Relaxed structures from a DFT study of interstitial F in amorphous In-Ga oxide (In:Ga = 3:1)

They can include metastable forms and reference structures, such as a clean host or a free molecule. Learned potentials proposed many of the starting structures, and made any amorphous part.

A periodic cell (FGa18In54O108, charge -1), relaxed in r2SCAN:
181
Lattice="13.2832 0 0 0 13.2832 0 0 0 13.2832" pbc="T T T"
O 13.116 0.445 0.042
O 6.945 4.734 0.015
In 10.952 2.085 0.149
In 0.744 2.647 0.102
O 7.912 12.439 0.089
O 5.093 2.31 0.215
O 3.997 4.786 0.269
O 12.981 5.237 0.301
O 12.904 11.128 0.271
O 10.28 11.51 0.287
O 5.676 7.528 0.393
In 12.2 7.315 0.786
O 5.118 12.706 0.911
Ga 9.331 12.847 1.217
In 9.512 5.418 1.35
Ga 11.379 10.221 1.309
In 3.668 1.209 1.419
O 2.12 13.007 1.391
O 3.028 8.814 1.481
Ga 8.35 8.858 1.518
O 12.371 2.869 1.605
In 6.619 3.381 1.593
O 7.467 1.482 1.656
O 6.807 9.799 1.75
O 10.479 0.881 1.763
O 2.024 2.93 1.923
In 2.902 11.058 1.863
In 0.106 12.62 2.04
O 8.569 7.138 2.077
In 5.102 8.529 2.133
In 3.256 4.665 2.326
O 12.259 8.797 2.326
In 6.386 11.727 2.344
O 11.277 6.154 2.376
O 9.753 9.64 2.428
In 12.884 4.75 2.532
O 1.423 5.761 2.519
O 8.095 4.503 2.653
O 4.966 3.523 2.807
O 11.727 11.505 2.758
O 4.005 6.571 2.929
O 4.596 10.631 2.916
O 1.196 11.01 2.897
O 8.548 12.322 2.865
In 2.126 7.673 3.01
O 3.344 1.053 3.447
In 11.576 1.965 3.436
In 10.701 7.922 3.644
O 13.252 0.679 3.7
In 7.897 0.953 3.716
F 10.59 3.962 3.709
In 7.555 6.209 3.755
O 6.226 7.894 3.862
O 6.091 13.117 3.865
In 1.653 2.268 4.011
In 13.149 10.026 4.023
In 10.036 11.25 3.987
O 13.113 3.457 4.257
O 0.688 8.119 4.357
O 3.595 8.636 4.437
O 9.793 1.638 4.485
Ga 4.454 0.181 4.569
Ga 4.622 7.036 4.673
O 7.141 2.576 4.828
O 8.833 7.756 4.794
Ga 4.439 10.251 4.818
In 5.177 3.481 4.885
O 3.037 3.865 4.873
O 5.722 5.554 4.928
O 11.296 9.621 4.889
O 6.289 10.385 4.989
Ga 7.382 8.87 5.223
In 9.102 3.506 5.26
O 11.443 6.764 5.261
O 3.729 11.941 5.288
O 8.299 5.348 5.549
O 8.762 10.39 5.507
O 0.458 11.24 5.696
O 10.992 12.326 5.719
In 13.133 13.266 5.842
O 8.127 0.173 5.937
O 4.656 1.543 5.855
O 1.578 1.376 5.954
In 0.008 7.195 6.065
O 11.919 1.72 6.27
O 3.576 6.706 6.301
In 12.485 3.734 6.389
In 7.275 11.643 6.352
O 0.667 5.261 6.468
In 9.775 6.63 6.534
In 10.063 0.759 6.58
In 2.661 4.872 6.713
O 6.54 7.937 6.653
O 4.281 9.755 6.745
In 10.519 10.264 6.731
O 10.549 4.505 6.831
In 6.755 1.613 6.868
Ga 3.111 1.672 6.913
In 6.581 5.788 6.89
O 5.947 3.718 6.995
O 1.317 8.646 7.036
Ga 3.115 8.339 7.075
O 8.815 2.435 7.267
Ga 0.683 10.399 7.291
O 5.845 12.797 7.324
In 3.931 11.805 7.381
O 10.201 8.385 7.67
O 3.155 3.222 7.919
O 13.174 12.834 7.981
O 12.605 6.942 8.108
O 12.32 10.082 8.14
O 7.422 10.457 8.096
O 3.287 0.381 8.19
O 8.353 6.008 8.159
O 9.9 11.615 8.232
In 5.82 9.145 8.33
O 2.071 11.104 8.263
In 9.221 4.086 8.539
O 13.014 3.799 8.554
O 5.457 5.774 8.742
Ga 11.682 8.38 8.765
O 6.286 1.676 8.914
O 3.751 8.319 8.87
Ga 0.18 5.58 8.969
In 5.516 3.577 9.099
O 2.098 5.451 9.058
O 10.787 0.908 9.23
O 4.802 11.075 9.239
In 11.645 12.141 9.158
In 1.535 13.166 9.171
Ga 8.551 11.032 9.393
In 5.876 13.004 9.499
In 2.108 3.384 9.836
Ga 7.217 6.306 9.846
In 12.149 2.403 9.896
O 7.415 4.258 9.858
O 6.871 8.183 9.851
O 0.889 1.695 10.006
In 3.885 6.515 9.985
In 2.988 10.211 9.987
O 7.932 12.687 9.98
O 10.303 3.671 10.298
O 11.528 8.411 10.54
In 9.155 0.943 10.595
O 4.093 3.539 10.641
O 12.985 5.674 10.746
O 2.378 12.25 10.782
O 1.393 9.374 10.947
O 9.305 10.319 10.885
O 12.342 11.648 11.002
O 8.617 6.318 11.116
O 5.664 6.358 11.262
O 5.309 13.28 11.459
O 4.275 9.414 11.572
In 9.8 8.041 11.688
O 7.936 2.012 11.846
In 8.27 4.137 11.754
O 2.935 6.852 11.778
In 6.229 8.525 11.843
In 12.827 9.618 11.792
In 11.458 4.851 11.928
O 6.612 10.592 11.871
O 12.339 2.88 11.99
O 1.845 3.913 11.982
O 10.538 0.497 12.118
In 1.183 5.924 12.245
In 4.795 11.475 12.32
Ga 3.702 3.227 12.449
Ga 8.372 10.86 12.406
Ga 11.763 12.413 12.605
In 1.719 12.85 12.596
In 2.56 8.77 12.67
O 2.601 1.608 12.812
In 6.554 0.8 12.988
Ga 5.434 5.817 13.009
O 10.546 6.447 12.957
O 0.63 7.894 13.044
O 8.371 8.973 12.954
O 11.252 9.015 13.101
O 2.867 11.007 13.079
O 9.849 3.871 13.211

A periodic cell (FGa18In54O108, charge -1), relaxed in HSE06:
181
Lattice="13.2832 0 0 0 13.2832 0 0 0 13.2832" pbc="T T T"
O 13.135 0.431 0.059
In 0.745 2.633 0.101
O 7.951 12.45 0.056
In 10.944 2.105 0.167
O 5.073 2.285 0.228
O 3.997 4.777 0.256
O 12.995 5.24 0.296
O 12.929 11.124 0.271
O 10.314 11.506 0.316
O 5.67 7.52 0.385
In 12.217 7.314 0.785
O 5.15 12.698 0.909
Ga 9.355 12.842 1.21
Ga 11.4 10.217 1.318
In 3.669 1.169 1.409
In 9.545 5.428 1.367
O 2.133 12.973 1.406
O 3.03 8.793 1.476
Ga 8.37 8.864 1.537
O 12.372 2.876 1.598
In 6.606 3.395 1.587
O 7.446 1.507 1.656
O 10.459 0.909 1.772
O 6.819 9.785 1.787
O 2.009 2.945 1.927
In 2.887 11.014 1.864
O 8.62 7.151 2.105
In 5.109 8.513 2.131
In 0.119 12.61 2.06
In 3.262 4.666 2.301
O 12.256 8.785 2.332
O 11.31 6.144 2.375
O 9.768 9.648 2.446
In 6.38 11.708 2.356
In 12.916 4.745 2.514
O 1.44 5.759 2.524
O 8.073 4.546 2.613
O 4.98 3.58 2.815
O 11.741 11.501 2.766
O 4.003 6.571 2.936
O 4.589 10.614 2.907
O 1.195 10.995 2.905
O 8.553 12.331 2.856
In 2.138 7.665 3.02
O 3.36 1.073 3.432
In 11.572 1.976 3.423
In 10.707 7.928 3.648
O 13.237 0.685 3.692
In 7.883 0.96 3.694
F 10.554 3.961 3.712
In 7.562 6.218 3.755
O 6.087 13.117 3.843
O 6.228 7.881 3.859
In 1.651 2.272 3.998
In 13.151 10.021 4.035
In 10.039 11.247 3.982
O 13.098 3.455 4.243
O 0.698 8.12 4.355
O 3.608 8.633 4.446
O 9.778 1.653 4.466
Ga 4.456 0.188 4.558
Ga 4.623 7.03 4.677
O 7.138 2.576 4.82
O 8.834 7.763 4.803
Ga 4.448 10.25 4.818
In 5.179 3.491 4.887
O 3.041 3.84 4.892
O 11.298 9.633 4.889
O 5.721 5.558 4.95
O 6.296 10.381 4.996
Ga 7.38 8.865 5.231
In 9.082 3.511 5.269
O 11.443 6.795 5.272
O 3.753 11.944 5.287
O 8.294 5.356 5.54
O 8.767 10.401 5.514
O 0.44 11.255 5.698
O 10.977 12.334 5.708
O 4.66 1.545 5.844
In 13.13 13.278 5.843
O 8.103 0.177 5.932
O 1.58 1.366 5.92
In 0.013 7.197 6.063
O 11.911 1.722 6.267
O 3.554 6.702 6.298
In 12.461 3.742 6.378
O 0.654 5.258 6.44
In 7.276 11.642 6.355
In 10.046 0.774 6.492
In 9.771 6.634 6.524
In 2.639 4.87 6.693
O 6.535 7.936 6.659
O 4.282 9.763 6.748
In 10.522 10.26 6.729
O 10.531 4.513 6.814
In 6.751 1.617 6.865
Ga 3.104 1.685 6.886
In 6.583 5.786 6.897
O 5.961 3.716 7.001
O 1.321 8.662 7.007
Ga 3.114 8.345 7.063
O 8.825 2.436 7.258
Ga 0.686 10.408 7.287
O 5.848 12.786 7.33
In 3.932 11.812 7.381
O 10.219 8.377 7.656
O 3.127 3.229 7.894
O 13.179 12.842 7.988
O 12.643 6.962 8.118
O 12.326 10.08 8.128
O 7.414 10.464 8.101
O 3.261 0.383 8.152
O 8.351 5.998 8.155
O 9.927 11.588 8.249
In 5.812 9.154 8.321
O 2.074 11.107 8.261
O 12.946 3.822 8.528
In 9.232 4.087 8.537
O 5.454 5.758 8.747
Ga 11.69 8.384 8.762
O 6.258 1.67 8.893
O 3.746 8.323 8.857
Ga 0.168 5.571 8.975
In 5.541 3.578 9.108
O 2.085 5.433 9.069
O 4.788 11.09 9.242
In 11.655 12.162 9.16
In 1.537 13.194 9.166
O 10.816 0.907 9.337
Ga 8.561 11.03 9.387
In 5.892 13.003 9.496
In 2.145 3.388 9.834
Ga 7.22 6.31 9.846
O 6.829 8.178 9.844
In 12.153 2.435 9.903
O 7.429 4.261 9.862
O 0.895 1.74 9.957
In 3.88 6.532 9.963
In 2.974 10.234 9.99
O 7.944 12.687 9.968
O 10.315 3.72 10.296
O 11.51 8.425 10.535
O 4.108 3.488 10.641
In 9.173 0.892 10.658
O 12.985 5.657 10.752
O 2.325 12.265 10.785
O 9.26 10.304 10.891
O 1.389 9.406 10.968
O 12.295 11.638 11.012
O 8.601 6.339 11.128
O 5.642 6.363 11.254
O 5.346 13.253 11.461
O 4.249 9.417 11.56
O 2.917 6.85 11.745
In 9.805 8.038 11.707
O 7.942 2.008 11.843
In 8.276 4.136 11.754
In 6.183 8.509 11.826
In 12.816 9.624 11.784
In 11.465 4.852 11.938
O 6.584 10.548 11.945
O 12.333 2.876 12
O 1.853 3.896 11.985
O 10.528 0.491 12.196
In 1.186 5.909 12.232
In 4.8 11.475 12.335
Ga 8.35 10.838 12.414
Ga 3.699 3.205 12.452
Ga 11.774 12.408 12.627
In 1.712 12.825 12.619
In 2.552 8.757 12.659
O 2.587 1.589 12.831
In 6.563 0.8 12.998
Ga 5.429 5.809 12.993
O 10.56 6.445 12.962
O 0.64 7.872 13.038
O 8.404 8.979 12.984
O 11.278 9.01 13.105
O 2.888 11.007 13.086
O 9.848 3.887 13.215
O 6.912 4.699 13.262
